Relaxed structures from a DFT study of an N dangling bond (backed by two Al and one Ga) near the interface of SiO2 on the polar faces of Al0.25Ga0.75N

They can include metastable forms and reference structures, such as a clean host or a free molecule. Learned potentials proposed many of the starting structures, and made any amorphous part.

A periodic cell (Al40Ga118H11N150O146Si66, net moment 1 μB), relaxed in HSE06:
531
Lattice="11.0371 11.4701 0 -11.9201 11.4701 0 0.8757 -0.6175 24.9292" pbc="T T T"
N -2.981 7.176 0.493
N 2.304 8.834 0.456
N -3.429 18.639 0.492
N 1.866 20.296 0.458
N -6.854 11.057 0.598
N 4.629 11.061 0.596
N -2.075 4.157 0.693
N 3.296 5.712 0.729
N 0.163 6.442 0.717
N -6.053 7.926 0.695
N 5.421 7.925 0.7
N -2.516 15.621 0.693
N 2.856 17.18 0.728
N -0.276 17.901 0.71
N -5.682 16.357 0.754
N 5.801 16.357 0.753
N 1.037 3.394 0.862
N -0.719 9.56 0.853
N -3.692 10.317 0.857
N 7.764 10.308 0.872
N -10.032 11.897 0.886
N 1.445 11.879 0.876
N -1.546 12.599 0.94
N -4.695 13.37 0.88
N 6.785 13.368 0.883
N 0.596 14.856 0.86
N -1.102 1.155 0.957
N -7.785 14.162 0.959
N 3.694 14.159 0.961
N -1.155 21.017 1.035
Ga -1.182 7.71 1.239
Ga -7.379 9.292 1.223
Ga 4.096 9.298 1.222
Ga -1.633 19.152 1.219
Ga -0.323 4.697 1.348
Ga -3.448 5.407 1.255
Ga 1.923 7.03 1.274
Ga -4.257 8.507 1.312
Ga 7.215 8.5 1.321
Al -10.4 10.074 1.268
Al 1.057 10.06 1.287
Ga -8.168 12.317 1.323
Ga 3.307 12.313 1.32
Ga -0.764 16.158 1.347
Ga -3.893 16.868 1.256
Ga 1.481 18.497 1.274
Ga -2.469 2.401 1.423
Ga 2.79 3.97 1.434
Al 5.019 6.168 1.384
Al -1.989 10.851 1.443
Al 9.475 10.872 1.412
Ga -5.126 11.549 1.358
Ga 6.346 11.551 1.371
Ga -2.907 13.857 1.414
Ga 2.349 15.438 1.433
Al 4.58 17.638 1.381
Al 0.598 1.66 1.478
Al 0.154 13.118 1.465
Ga -6.011 14.636 1.509
Ga 5.468 14.636 1.508
N -3.442 5.451 3.244
N -1.203 7.72 3.217
N -7.368 9.225 3.224
N 4.108 9.226 3.224
N 1.105 9.981 3.205
N -3.885 16.917 3.244
N -1.646 19.183 3.212
N 0.675 21.457 3.201
N 0.631 1.647 3.337
N -0.308 4.692 3.292
N 5.007 6.217 3.284
N 1.974 7.013 3.26
N -4.317 8.483 3.26
N 7.159 8.48 3.266
N -2.032 10.793 3.315
N 9.438 10.803 3.304
N -5.144 11.557 3.307
N 6.331 11.559 3.316
N -8.187 12.326 3.293
N 3.287 12.323 3.292
N 0.187 13.112 3.327
N -0.749 16.158 3.29
N 4.567 17.687 3.281
N 1.533 18.481 3.259
N 2.81 3.998 3.367
N -2.945 13.874 3.356
N 8.531 13.881 3.363
N -6.009 14.675 3.419
N 5.468 14.676 3.419
N 2.368 15.467 3.366
Ga -1.137 20.976 3.839
Ga -2.086 4.214 3.931
Al 3.264 5.749 3.912
Ga 0.166 6.483 3.877
Ga -2.964 7.222 3.896
Al -6.052 7.987 3.867
Al 5.423 7.987 3.869
Al 2.386 8.758 3.885
Ga -0.694 9.499 3.863
Ga -3.817 10.272 3.917
Ga 7.662 10.273 3.914
Ga -6.902 11.018 3.921
Ga 4.573 11.018 3.924
Ga -9.965 11.799 3.879
Ga 1.511 11.796 3.878
Ga -1.594 12.592 3.93
Ga 9.883 12.595 3.927
Ga 3.682 14.124 3.949
Ga 0.59 14.905 3.948
Ga -2.528 15.679 3.926
Al -5.599 16.445 3.923
Al 5.88 16.446 3.922
Al 2.823 17.218 3.911
Ga -0.274 17.95 3.875
Ga -3.407 18.689 3.895
Al 1.947 20.227 3.882
Ga 1.032 3.44 3.952
Ga -4.709 13.341 3.971
Ga 6.768 13.344 3.975
Ga -7.796 14.126 3.952
N 3.235 5.756 5.814
N -2.954 7.247 5.848
N -6.061 8.026 5.778
N 5.416 8.026 5.779
N 2.406 8.739 5.811
N -0.702 9.512 5.811
N -9.979 11.81 5.824
N 1.498 11.809 5.823
N -5.593 16.444 5.818
N 5.886 16.444 5.817
N 2.794 17.226 5.813
N -0.253 17.922 5.848
N -3.395 18.716 5.847
N 1.965 20.208 5.809
N -1.144 20.983 5.796
N 0.997 3.446 5.881
N -2.036 4.217 5.876
N 0.188 6.453 5.851
N -3.854 10.308 5.873
N 7.624 10.308 5.872
N -6.879 11.007 5.885
N 4.598 11.007 5.888
N -1.599 12.582 5.864
N 9.879 12.583 5.863
N -4.728 13.309 5.905
N 6.75 13.31 5.909
N -7.804 14.12 5.889
N 3.674 14.119 5.888
N 0.555 14.914 5.878
N -2.478 15.685 5.872
Al 1.929 6.982 6.421
Al -7.334 9.253 6.447
Al 4.144 9.253 6.449
Ga -2.046 10.78 6.445
Ga 9.434 10.78 6.439
Al -0.736 16.167 6.449
Al 1.488 18.452 6.418
Ga -1.614 19.216 6.45
Ga 0.614 21.501 6.444
Ga 0.618 1.622 6.467
Ga 2.782 3.959 6.455
Al -0.294 4.698 6.453
Ga -3.398 5.465 6.516
Ga 5.013 6.248 6.5
Ga -1.174 7.744 6.457
Ga -4.303 8.507 6.494
Ga 7.176 8.507 6.492
Ga 1.057 10.031 6.451
Al -5.153 11.556 6.482
Al 6.326 11.556 6.482
Ga -8.219 12.31 6.477
Ga 3.258 12.311 6.478
Ga 0.176 13.092 6.468
Ga -2.937 13.867 6.454
Ga 8.542 13.868 6.455
Ga -6.022 14.658 6.487
Ga 5.456 14.658 6.487
Ga 2.34 15.429 6.453
Ga -3.839 16.934 6.514
Ga 4.571 17.718 6.499
N -0.295 4.667 8.336
N 1.931 6.961 8.324
N -0.736 16.137 8.333
N 1.49 18.431 8.322
N 0.65 1.578 8.41
N 2.812 3.919 8.389
N -1.201 7.771 8.403
N -7.298 9.23 8.36
N 4.18 9.23 8.362
N 1.067 10.093 8.416
N -2.039 10.766 8.381
N 9.44 10.766 8.376
N -5.159 11.577 8.377
N 6.32 11.577 8.377
N -8.247 12.354 8.432
N 3.231 12.355 8.432
N 0.209 13.047 8.411
N -2.942 13.854 8.372
N 8.537 13.855 8.373
N -6.054 14.698 8.441
N 5.424 14.699 8.441
N 2.37 15.389 8.388
N -1.642 19.241 8.397
N 0.625 21.563 8.412
N -3.443 5.444 8.467
N 5.063 6.246 8.493
N -4.344 8.481 8.459
N 7.135 8.481 8.457
N -3.884 16.914 8.466
N 4.621 17.716 8.493
Ga 0.118 6.463 8.933
Ga 2.384 8.761 8.909
Al -7.802 14.146 8.935
Al 3.676 14.147 8.936
Ga -0.324 17.933 8.929
Ga 1.942 20.232 8.906
Ga 1.033 3.39 9.03
Ga -2.062 4.165 9.013
Ga 3.279 5.684 9.026
Ga -3.82 10.282 8.996
Ga 7.66 10.282 8.993
Ga -6.916 11.039 9.018
Ga 4.563 11.04 9.018
Al -9.965 11.838 9.034
Al 1.514 11.838 9.038
Ga -1.61 12.571 8.965
Ga 9.868 12.571 8.963
Ga -4.711 13.379 9.017
Ga 6.767 13.38 9.017
Ga 0.591 14.86 9.029
Ga -2.503 15.635 9.011
Ga 2.837 17.154 9.024
Ga -2.965 7.24 9.101
Al -6.055 8.007 9.146
Al 5.425 8.007 9.146
Ga -0.701 9.537 9.069
Al -5.599 16.421 9.132
Al 5.879 16.422 9.133
Ga -3.405 18.71 9.097
Ga -1.143 21.007 9.065
N 2.36 8.688 10.845
N -7.833 14.193 10.773
N 3.645 14.194 10.773
N 1.918 20.159 10.843
N -2.045 4.105 10.923
N 0.156 6.487 10.855
N -3.784 10.291 10.913
N 7.695 10.291 10.91
N -1.621 12.585 10.867
N 9.857 12.585 10.866
N -2.486 15.575 10.921
N -0.286 17.957 10.852
N 0.992 3.308 10.975
N 3.204 5.723 11.009
N -2.944 7.242 11.04
N -6.948 11.02 11.007
N 4.531 11.021 11.008
N -9.932 11.855 10.986
N 1.548 11.855 10.989
N -4.665 13.383 10.965
N 6.813 13.384 10.965
N 0.55 14.778 10.974
N 2.763 17.193 11.008
N -3.385 18.712 11.037
N -6.135 8.078 11.137
N 5.344 8.078 11.137
N -0.652 9.578 11.068
N -5.606 16.401 11.094
N 5.873 16.401 11.095
N -1.095 21.048 11.064
Al 1.876 6.952 11.162
Al 1.434 18.423 11.159
Al 0.546 1.538 11.543
Ga -0.281 4.672 11.514
Ga -10.306 10.047 11.549
Ga -2.046 10.832 11.532
Ga 9.432 10.831 11.53
Ga -5.126 11.582 11.512
Ga 6.353 11.582 11.51
Ga -8.123 12.464 11.474
Ga 3.356 12.465 11.477
Al 0.105 13.009 11.545
Al -2.898 13.838 11.54
Al 8.581 13.838 11.54
Ga -0.723 16.142 11.513
Ga 2.748 3.89 11.642
Ga 1.174 10.047 11.554
Ga -6.099 14.55 11.573
Ga 5.379 14.55 11.573
Ga 2.306 15.361 11.641
Ga -3.318 5.406 11.658
Ga -1.146 7.736 11.73
Ga -4.26 8.542 11.677
Ga 7.219 8.542 11.674
Al -7.537 9.332 11.652
Al 3.942 9.332 11.65
Ga -3.759 16.876 11.655
Ga -1.588 19.207 11.727
Ga 4.973 6.217 11.793
Ga 4.531 17.687 11.793
O -6.837 13.472 13.032
O 4.637 13.473 13.033
O -8.779 9.716 13.108
O 2.694 9.719 13.106
O 0.234 0.944 13.157
H 2.801 3.783 13.166
O -0.099 5.148 13.249
H -0.936 7.851 13.249
O -0.208 12.416 13.159
O -2.603 13.606 13.231
O 8.876 13.605 13.231
H 2.359 15.253 13.165
O -0.54 16.617 13.248
H -1.377 19.321 13.245
O -4.986 11.4 13.281
O 6.494 11.399 13.279
O -2.784 5.254 13.373
O -3.952 8.922 13.444
O 7.528 8.921 13.441
O -3.226 16.726 13.371
O 4.973 6.058 13.622
O 4.534 17.53 13.622
O -2.398 11.045 13.715
O 9.081 11.044 13.713
Si -1.622 12.553 13.939
Si 9.858 12.552 13.938
Si -3.981 10.413 14.028
Si 7.499 10.412 14.025
Si -1.397 5.237 14.183
Si -1.838 16.707 14.181
Si -6.709 13.748 14.642
Si 4.766 13.747 14.643
O 3.274 7.695 14.663
Si -8.468 9.275 14.691
Si 3.007 9.275 14.687
O 2.834 19.166 14.668
O -5.538 14.889 14.785
O 5.937 14.889 14.785
O -7.09 10.052 14.935
O 4.387 10.05 14.927
Si 4.142 6.355 14.968
Si 3.701 17.824 14.968
O -8.183 14.181 15.149
O -1.308 4.001 15.214
O 3.005 5.221 15.239
O -1.389 6.547 15.171
O 3.293 14.18 15.155
O -1.752 15.472 15.214
O 2.563 16.69 15.232
O -1.829 18.018 15.17
O -0.843 1.458 15.47
O 6.925 10.479 15.547
O -1.287 12.929 15.471
O -4.553 10.481 15.551
O -6.302 12.49 15.556
O 5.176 12.488 15.554
O 1.163 3.228 15.682
O 0.719 14.699 15.681
Si 2.694 3.743 15.821
O -9.597 9.551 15.818
O 1.877 9.551 15.813
Si 2.249 15.215 15.821
O -3.725 5.582 15.9
Si -6.096 10.924 15.859
Si 5.382 10.921 15.853
O -4.165 17.053 15.898
Si -0.403 2.947 15.998
Si -0.847 14.418 15.999
Si -4.794 15.54 16.076
Si 6.684 15.539 16.076
O -6.426 6.559 16.335
O 5.053 6.564 16.333
Si -2.531 6.66 16.29
Si -2.971 18.129 16.289
O -2.839 8.256 16.529
O 8.643 8.255 16.528
O -0.561 9.65 16.654
O -3.775 14.478 16.741
O 7.705 14.476 16.737
O -0.997 21.115 16.659
Si 0.967 9.392 17.161
O -5.983 15.732 17.163
O 5.497 15.728 17.166
Si 0.532 20.861 17.168
O 2.974 3.787 17.39
Si -2.007 9.384 17.358
Si 9.475 9.382 17.358
O -6.563 10.582 17.36
O 4.914 10.575 17.351
O 2.523 15.269 17.39
O -0.848 3.045 17.564
O -2.872 10.731 17.639
O 8.611 10.73 17.636
O -1.291 14.517 17.566
Si 5.593 5.758 17.668
O -2.011 6.169 17.743
Si 5.153 17.225 17.671
O -2.452 17.639 17.742
O 1.08 7.936 17.914
O 0.65 19.409 17.924
Si -2.4 2.959 18.07
Si -2.842 14.431 18.074
O -10.043 10.537 18.238
O 1.435 10.536 18.231
O -4.555 6.27 18.497
O 6.923 6.272 18.495
Si 3.131 4.608 18.748
O 4.388 5.634 18.726
O 3.949 17.103 18.73
Si 2.69 16.08 18.753
Si -3.045 5.769 18.923
O -1.6 8.908 18.854
Si -6.537 11.017 18.915
Si 4.943 11.011 18.906
O -3.035 13.053 18.871
O 8.445 13.051 18.867
Si -3.486 17.243 18.923
O -2.042 20.377 18.857
O 1.828 5.539 18.974
Si -3.442 11.505 18.967
Si 8.036 11.504 18.962
O 1.392 17.014 18.995
O -2.887 4.157 19.062
O -7.422 12.365 19.12
O 4.055 12.357 19.109
O -3.327 15.631 19.066
O -5.012 11.398 19.195
O 6.466 11.398 19.184
Si 1.385 7.064 19.274
Si 0.948 18.54 19.289
O 3.396 3.43 19.809
O -7.032 9.737 19.8
O 4.456 9.728 19.79
Si -10.233 11.099 19.76
Si 1.252 11.091 19.757
O 2.956 14.894 19.805
O 2.107 1.175 19.961
O 2.614 7.806 20.009
O 1.672 12.637 19.966
O 2.17 19.285 20.034
Si -8.331 13.323 20.078
Si 3.154 13.317 20.074
Si -1.516 9.838 20.187
Si 9.958 9.84 20.186
O -0.278 10.861 20.182
O 11.194 10.867 20.181
O -2.565 6.486 20.283
O 0.103 6.891 20.271
O -2.805 10.787 20.273
O 8.667 10.787 20.271
O -3.009 17.967 20.28
O -0.342 18.371 20.276
Si -8.21 9.114 20.731
Si 3.276 9.099 20.714
O -9.338 10.268 20.814
O 2.15 10.254 20.801
Si -1.289 7.122 21.053
Si -1.735 18.6 21.057
O -1.431 8.713 21.323
O -1.877 20.194 21.331
O -7.583 13.355 21.505
O 3.914 13.353 21.494
O -6.114 11.22 22.098
O 5.367 11.217 22.105
O 3.642 8.653 22.237
O -7.852 8.69 22.265
O -1.381 6.462 22.563
Si -6.677 12.625 22.599
Si 4.811 12.627 22.599
O -1.83 17.929 22.56
O 5.362 4.208 23.232
O -5.33 8.632 23.174
O 6.145 8.637 23.185
O 4.925 15.666 23.235
O 0.002 4.283 23.297
O 1.57 7.308 23.261
O -0.443 15.752 23.293
O 1.137 18.758 23.25
O -1.257 1.91 23.394
O -2.692 4.088 23.391
O 2.764 4.7 23.357
O -4.072 6.255 23.407
O 7.398 6.253 23.408
O -5.496 13.414 23.385
O -1.707 13.386 23.391
O 5.999 13.409 23.382
O -3.138 15.568 23.399
O 2.329 16.154 23.356
O 1.553 0.864 23.514
Ga -5.454 10.37 23.535
Ga 6.053 10.379 23.535
O 1.113 12.339 23.521
O 4.678 6.616 23.559
O -2.744 8.331 23.579
O 8.728 8.322 23.58
Si 2.714 8.374 23.557
O -1.137 10.345 23.644
O -3.711 10.904 23.594
O 7.804 10.894 23.575
O 4.244 18.077 23.551
Si 2.25 19.843 23.572
Ga 1.202 5.568 23.692
Si -2.518 6.747 23.682
O -9.493 9.844 23.749
O 2.026 9.859 23.685
O -7.79 12.101 23.735
O 3.691 12.124 23.736
Ga -4.902 15.187 23.733
Ga 6.585 15.182 23.732
Ga 0.768 17.024 23.685
Si -2.966 18.209 23.681
Si -1.262 3.455 23.806
Si -5.323 7.231 23.848
O 10.38 10.311 23.785
Si -1.708 14.929 23.805
Ga -0.187 0.585 23.911
Si 4.212 5.079 23.858
Si 6.153 7.234 23.854
Ga -0.633 12.058 23.89
Si 3.775 16.542 23.856
Si 8.879 9.833 24.045
Si -2.609 9.853 24.019
Si 2.287 11.41 24.047
Si -9.202 11.406 24.057
H 1.94 2.754 24.768
H 0.102 9.042 24.764
H -3.857 12.721 24.786
H 7.629 12.719 24.789
H 1.501 14.219 24.766
H -6.81 13.58 24.876
H 4.664 13.577 24.878
